Relaxed structures: Fm-3m SrO(100) on Pna21 CdP2(100)

2 cells of SrO(100) on 1 of CdP2(100), with [010] along [001]; the film is strained by +4.9% and +0.4% in the plane and −1.1% along its normal. The learned potential PET-MAD placed the film on the substrate, for up to three pairs of terminations. DFT then relaxed up to 6 Å on each side of the interface, with the rest of the substrate held and the rest of the film rigid, and the same atoms of each slab alone.

The interface (8 Cd, 14 O, 16 P and 14 Sr atoms), relaxed in r2SCAN+rVV10:
52
Lattice="5.1701 0 0 0 5.4024 0 0 0 50.4" pbc="T T F"
P 4.522 2.498 7.562
Cd 2.795 0.645 7.848
P 3.411 3.843 8.854
P 0.71 1.497 9.007
P 1.788 3.017 10.113
Cd 0.014 4.845 10.453
Cd 2.588 2.16 12.346
P 4.375 0.318 12.681
P 3.357 4.176 13.805
P 0.772 1.226 13.929
P 1.79 5.085 15.053
Cd 0.003 3.242 15.388
Cd 2.588 0.541 17.306
P 4.375 2.384 17.641
P 3.357 3.927 18.765
P 0.772 1.475 18.889
P 1.79 3.019 20.013
Cd 0.003 4.861 20.348
Cd 2.564 2.13 22.256
P 4.373 0.328 22.585
P 3.332 4.162 23.666
P 0.755 1.222 23.894
P 1.93 5.191 25.002
Cd 0.052 3.376 25.221
O 5.045 3.413 27.516
Sr 5.068 0.769 27.575
Sr 2.496 3.416 27.635
O 2.527 0.991 27.859
O 5.077 0.737 30.12
O 2.48 3.516 30.143
Sr 5.07 3.468 30.143
Sr 2.487 0.759 30.183
O 2.486 0.775 32.695
Sr 5.071 0.775 32.695
Sr 2.486 3.476 32.695
O 5.071 3.476 32.695
Sr 2.486 0.775 35.241
O 5.071 0.775 35.241
O 2.486 3.476 35.241
Sr 5.071 3.476 35.241
O 2.486 0.775 37.788
Sr 5.071 0.775 37.788
Sr 2.486 3.476 37.788
O 5.071 3.476 37.788
Sr 2.486 0.778 40.336
O 5.068 0.769 40.341
O 2.483 3.47 40.341
Sr 5.071 3.479 40.336
O 2.484 0.761 42.789
Sr 5.069 0.774 42.846
Sr 2.484 3.475 42.846
O 5.069 3.462 42.789

The strained slab of Fm-3m SrO(100) alone (14 O and 14 Sr atoms), relaxed in r2SCAN+rVV10:
28
Lattice="5.1701 0 0 0 5.4024 0 0 0 28.8" pbc="T T F"
Sr 5.058 0.791 6.809
Sr 2.472 3.495 6.809
O 2.471 0.755 6.861
O 5.057 3.46 6.861
Sr 2.473 0.786 9.316
O 5.057 0.78 9.291
O 2.472 3.48 9.291
Sr 5.058 3.486 9.315
O 2.473 0.783 11.856
Sr 5.058 0.783 11.856
Sr 2.473 3.484 11.856
O 5.058 3.484 11.856
Sr 2.473 0.783 14.402
O 5.058 0.783 14.402
O 2.473 3.484 14.402
Sr 5.058 3.484 14.402
O 2.473 0.783 16.948
Sr 5.058 0.783 16.948
Sr 2.473 3.484 16.948
O 5.058 3.484 16.948
Sr 2.474 0.786 19.497
O 5.056 0.777 19.502
O 2.47 3.478 19.502
Sr 5.059 3.487 19.497
O 2.471 0.769 21.949
O 5.056 3.47 21.949
Sr 5.056 0.782 22.006
Sr 2.471 3.483 22.006
